Relaxed structures: amorphous Si11Te89 oxide

A learned potential made each cell by melting and quenching, and DFT then relaxed it at 0 K.

A cell of the glass, with its volume free (O68Si4Te30), relaxed in r2SCAN+rVV10:
102
Lattice="11.6208 0 0 0 11.6208 0 0 0 11.6208" pbc="T T T"
O 5.066 0.133 0.339
O 5.916 9.243 0.365
Si 8.99 4.177 0.48
O 3.452 2.203 0.724
Te 6.785 11.11 0.806
O 2.423 11.309 0.903
O 1.474 3.928 1.017
O 7.799 5.196 0.996
O 5.858 6.676 1.056
Te 4.626 8.135 1.247
O 9.508 0.543 1.322
Te 1.385 5.877 1.33
Te 11.234 11.423 1.524
O 7.162 1.468 1.551
O 8.436 7.807 1.625
O 0.267 1.671 1.693
O 9.327 3.151 1.674
O 3.157 6.108 1.702
Te 3.773 0.627 1.871
Te 10.447 8.094 1.947
Si 8.666 1.727 2.074
O 1.021 8.742 2.304
O 10.02 9.881 2.331
Te 7.366 6.449 2.401
O 6.372 10.867 2.644
O 3.534 10.229 3.009
O 5.744 8.217 3.077
O 0.846 5.586 3.18
O 9.215 5.567 3.179
O 2.485 1.413 3.381
O 0.044 11.581 3.469
O 9.037 1.441 3.63
Te 0.686 1.824 3.6
Te 2.011 9.415 3.805
O 3.058 7.824 4.071
O 10.068 7.943 4.17
Te 5.977 9.697 4.237
O 7.149 3.284 4.348
O 7.772 9.118 4.376
Te 2.458 5.942 4.552
Te 10.263 5.396 4.698
Te 5.686 2.201 4.814
O 10.245 3.521 4.764
O 4.597 4.038 4.97
Te 9.596 9.592 4.965
O 7.084 0.886 5.37
Te 8.706 2.134 5.37
O 1.093 6.956 5.449
O 1.453 4.212 5.461
O 10.026 0.659 5.777
O 1.078 1.239 5.933
O 5.626 8.398 5.861
O 11.531 9.314 5.998
O 8.857 5.575 6.125
O 3.248 9.964 6.073
O 3.504 6.031 6.352
O 5.608 2.614 6.711
Te 4.697 4.556 6.785
O 8.976 9.117 6.766
Te 11.463 0.263 6.975
Te 0.271 7.748 7.031
Te 4.197 8.581 7.064
Te 1.313 3.601 7.208
Te 3.628 0.048 7.358
O 3.218 3.595 7.619
Te 8.264 5.02 7.879
O 0.867 5.278 7.987
O 1.723 8.262 7.994
O 4.724 10.199 8.061
O 10.961 1.582 8.262
O 8.206 2.146 8.254
Si 9.054 9.678 8.29
O 9.115 11.312 8.258
O 2.023 11.394 8.326
O 8.462 6.822 8.519
Te 6.408 1.252 8.592
O 9.916 4.443 8.599
O 5.649 7.458 8.743
O 4.285 0.908 9.007
O 10.458 9.131 8.999
O 7.749 9.269 9.147
O 5.855 2.956 9.338
Te 9.387 1.172 9.545
O 6.959 5.338 9.831
Te 11.319 5.277 9.8
Te 3.437 6.42 9.763
Te 7.136 7.543 9.832
O 0.368 3.553 10.063
O 7.341 0.64 10.157
Te 2.479 11.215 10.449
O 4.372 4.956 10.501
Si 10.992 9.712 10.462
O 0.992 10.015 10.476
O 1.486 1.249 10.577
O 1.825 5.857 10.636
O 10.243 11.117 10.669
O 8.16 3.364 10.946
Te 6.225 3.984 10.916
O 3.849 7.784 10.97
Te 2.24 3.046 11.084
O 10.244 5.012 11.527
O 10.674 8.598 11.606

A cell of the glass, with its volume free (O66Si3Te30), relaxed in r2SCAN+rVV10:
99
Lattice="11.6611 0 0 0 11.6611 0 0 0 11.6611" pbc="T T T"
O 5.522 3.067 0.141
O 2.875 4.396 0.154
O 9.905 8.629 0.461
Te 5.357 10.069 0.63
Te 1.789 9.514 0.691
O 11.253 6.361 0.839
O 9.831 11.297 0.806
Te 3.672 6.186 0.893
O 3.423 1.923 1.149
O 7.447 10.021 1.128
O 2.819 11.041 1.427
O 0.811 1.234 1.506
O 10.126 2.207 1.479
Te 8.482 1.303 1.614
O 5.151 5.258 1.616
Si 2.369 0.878 1.842
Te 10.191 4.979 2.04
O 7.462 3.002 2.102
O 2.292 5.928 2.256
O 4.341 7.649 2.272
O 0.424 3.96 2.605
O 8.61 6.105 2.557
Te 5.675 2.611 2.784
O 5.972 0.816 3.029
Te 2.154 4.286 3.232
O 2.503 1.036 3.431
O 10.928 6.209 3.391
O 6.307 8.955 3.425
O 9.089 1.132 3.572
O 9.671 3.861 3.694
Te 5.433 7.08 3.716
O 9.154 8.561 3.845
Te 10.653 2.257 3.944
Te 7.807 9.964 3.867
O 4.028 5.677 4.308
Te 9.335 6.685 4.335
O 6.082 3.306 4.559
O 1.88 10.307 4.627
Te 3.437 11.414 4.706
O 1.686 5.02 4.907
O 4.488 7.964 5.112
Te 2.81 6.725 5.414
O 3.592 1.474 5.56
O 10.949 7.371 5.568
Te 0.049 10.334 5.554
O 7.511 10.064 5.7
O 0.523 0.473 5.83
O 10.297 2.494 5.792
Te 7.263 2.638 5.94
O 7.525 4.44 6.501
O 3.681 10.708 6.612
O 1.304 2.661 6.761
O 10.075 10.831 6.813
Te 3.211 2.755 6.978
O 8.746 7.528 7
O 0.783 9.458 7.036
O 3.519 6.127 7.072
O 5.976 2.163 7.165
Te 7.147 8.533 7.209
O 10.095 5.227 7.283
O 0.99 6.201 7.256
Te 11.403 1.668 7.353
Te 10.769 7.02 7.387
Te 4.424 11.33 8.239
O 3.361 1.458 8.316
O 8.69 2.902 8.277
Te 8.373 4.851 8.324
O 8.03 9.785 8.325
Si 9.437 10.667 8.281
O 5.339 9.367 8.425
O 0.689 0.293 8.696
O 2.658 4.076 8.746
Te 2.206 5.877 8.708
O 8.988 0.434 8.949
O 11.453 3.029 8.926
O 6.772 7.321 8.883
Te 1.016 10.185 9.098
O 10.492 9.934 9.317
O 3.066 10.594 9.262
Te 7.613 1.802 9.515
Te 5.122 7.847 9.637
O 6.934 3.857 9.757
O 0.464 5.542 9.775
Si 11.167 4.206 9.949
O 9.653 4.831 9.961
O 5.234 5.791 10.671
O 1.705 1.947 10.79
Te 10.897 7.326 10.986
O 0.959 8.072 10.975
O 5.519 11.351 11.016
O 8.521 2 11.13
Te 3.429 2.751 11.051
O 1.011 10.731 11.12
O 6.018 8.561 11.168
Te 11.58 1.673 11.518
O 11.456 3.599 11.457
Te 6.501 4.642 11.534
Te 8.839 10.085 11.474
O 3.441 9.054 11.568

A cell of the glass, with its volume free (O68Si4Te30), relaxed in r2SCAN+rVV10:
102
Lattice="11.7945 0 0 0 11.7945 0 0 0 11.7945" pbc="T T T"
O 1.661 3.012 0.174
O 4.763 6.969 0.18
O 8.903 8.915 0.324
Te 5.301 1.971 0.387
O 5.685 9.599 0.44
Te 6.914 10.95 0.424
Te 8.859 3.175 0.536
Te 11.626 9.529 0.848
Te 6.203 5.653 0.942
O 0.225 11.48 1.186
O 3.566 1.409 1.254
O 8.065 4.69 1.345
O 11.128 7.272 1.322
Si 2.383 2.496 1.54
O 6.126 0.596 1.573
Te 0.373 5.7 1.568
O 1.313 9.328 1.987
O 10.935 4.342 2.143
O 5.721 2.968 2.228
O 2.877 3.875 2.232
O 7.637 10.414 2.238
O 1.288 1.678 2.439
O 10.364 9.711 2.449
Te 8.673 8.872 2.547
O 8.476 2.161 2.586
O 6.39 6.49 2.573
Te 1.513 11.519 2.597
O 3.577 6.213 2.738
Te 4.028 7.966 3.294
Te 6.846 2.059 3.451
O 0.532 6.182 3.56
Te 10.795 2.853 3.674
Te 3.957 4.462 3.72
O 0.051 11.43 3.858
Te 8.251 5.319 4.124
O 4.013 10.417 4.179
Te 0.441 7.906 4.291
O 7.063 3.794 4.361
O 2.506 8.065 4.356
O 3.514 2.553 4.491
O 0.592 3.455 4.471
O 8.393 9.464 4.493
O 9.786 4.165 4.649
O 10.189 7.399 4.657
O 4.992 7.467 4.879
O 2.675 4.856 5.019
O 10.198 1.622 5.296
O 1.703 0.955 5.356
Te 2.066 2.947 5.712
O 10.92 9.705 5.651
O 7.852 6.011 5.774
O 1.633 10.186 5.828
Te 0.217 11.487 5.784
Te 9.373 8.657 5.905
Te 3.522 10.876 5.871
O 0.7 7.406 6.137
Si 4.537 7.722 6.438
O 7.787 1.743 6.467
Te 5.894 2.155 6.828
O 4.173 9.281 6.767
O 5.564 0.222 6.917
O 3.305 6.788 6.916
Te 9.6 1.98 7.123
O 11.478 2.999 7.147
Te 10.983 4.816 7.137
Si 1.715 6.672 7.176
O 1.2 5.136 7.264
O 5.884 7.344 7.269
O 9.149 3.803 7.43
O 3.795 2.48 7.468
O 5.868 4.383 7.46
O 9.229 10.246 7.571
Te 6.874 5.848 7.961
O 1.398 7.397 8.638
O 1.599 0.133 8.664
O 6.061 1.832 8.762
O 10.909 5.226 8.989
Te 5.247 11.785 8.974
O 1.706 3.205 9.087
Te 3.633 3.474 9.115
Te 0.705 10.338 9.086
O 6.67 10.672 9.183
Te 9.14 10.211 9.402
O 5.802 6.09 9.582
O 8.056 8.207 9.556
O 10.877 11.287 9.557
O 3.728 8.115 9.797
O 10.427 8.747 9.896
O 2.84 5.399 10.064
O 3.46 1.939 10.261
O 11.311 2.786 10.281
Te 2.222 7.089 10.347
Te 1.28 1.864 10.407
Si 10.842 4.351 10.369
Te 5.594 7.868 10.511
O 9.23 4.252 10.726
O 1.316 9.917 10.807
Te 9.197 7.483 10.894
O 5.498 0.359 11.043
O 11.616 5.275 11.425
O 7.353 2.357 11.598
O 7.249 6.891 11.683

A cell of the glass, with its volume free (O66Si3Te30), relaxed in r2SCAN+rVV10:
99
Lattice="11.482 0 0 0 11.482 0 0 0 11.482" pbc="T T T"
O 0.344 3.63 0.063
O 1.183 10.251 0.352
O 0.093 7.566 0.512
O 2.285 5.459 0.629
O 9.632 5.054 0.781
O 6.823 6.039 0.83
O 2.885 8.161 0.834
Te 3.86 6.573 0.941
O 1.413 1.264 1.062
Te 1.883 3.539 1.057
O 8.377 8.968 1.109
O 5.698 8.44 1.242
O 5.127 3.901 1.316
Te 5.055 10.192 1.423
Te 7.112 4.633 1.92
Te 8.692 10.681 1.882
O 6.651 11.067 1.905
O 3.813 1.389 2.318
O 10.509 9.923 2.277
Te 10.418 5.303 2.639
Te 2.291 0.509 2.892
O 10.396 3.357 2.863
Te 0.245 8.701 3.05
O 8.647 5.621 3.14
O 5.811 5.27 3.344
O 4.547 9.85 3.279
O 1.323 1.947 3.669
Te 4.516 3.877 3.714
O 8.238 10.254 3.727
O 6.055 2.667 3.761
O 2.954 5.429 3.893
O 10.028 0.888 3.963
O 10.392 7.788 4.063
O 0.614 10.126 4.308
Te 10.956 2.402 4.504
O 3.188 0.177 4.709
O 11.029 5.131 4.653
Si 4.504 10.688 4.704
O 1.622 7.745 4.821
O 5.868 0.041 4.936
Te 7.108 1.463 4.873
Te 7.651 7.629 4.921
Te 3.214 6.831 5.132
Te 9.425 10.569 5.279
O 9.144 3.007 5.562
O 4.786 4.275 5.598
O 8.763 6.398 5.9
O 4.342 9.63 5.897
Te 10.728 6.444 5.95
O 6.139 7.382 5.988
O 8.307 9.05 6.006
Te 1.328 10.008 6.165
O 8.317 0.233 6.253
O 0.628 0.347 6.299
O 6.324 2.174 6.456
O 2.266 5.848 6.604
O 11.233 9.292 6.84
Si 5.366 3.449 6.891
Te 2.094 3.222 7.301
O 10.516 5.013 7.267
O 3.712 7.736 7.347
Te 9.307 3.474 7.434
O 3.969 2.771 7.512
Te 5.376 8.688 7.512
O 10.926 2.482 7.65
O 6.403 4.333 7.774
Te 0.095 0.541 8.316
O 4.309 5.361 8.26
O 1.716 1.739 8.397
Te 2.685 6.32 8.484
O 1.636 10.694 8.467
O 1.876 4.438 8.715
O 6.079 7.377 8.771
Te 3.581 11.424 8.794
O 0.253 7.129 8.907
Te 10.073 8.137 8.886
O 4.124 9.656 9.011
O 8.438 1.725 9.082
Te 5.863 5.393 9.417
Te 7.199 11.258 9.475
O 5.51 0.691 9.566
O 9.557 3.997 9.835
O 8.409 9.193 9.784
O 5.154 3.582 9.959
O 10.969 9.382 10.017
O 9.351 6.771 10.121
O 0.26 0.823 10.275
O 2.96 0.232 10.578
O 4.334 6.416 10.591
Te 10.676 5.345 10.663
Te 1.153 8.552 10.849
O 6.275 9.961 10.758
Te 8.91 2.229 10.859
O 8.034 0.347 11.092
Te 7.266 8.312 11.109
O 3.089 2.955 11.206
Si 1.425 0.282 11.254
O 7.309 3.002 11.441
Te 5.008 2.51 11.47
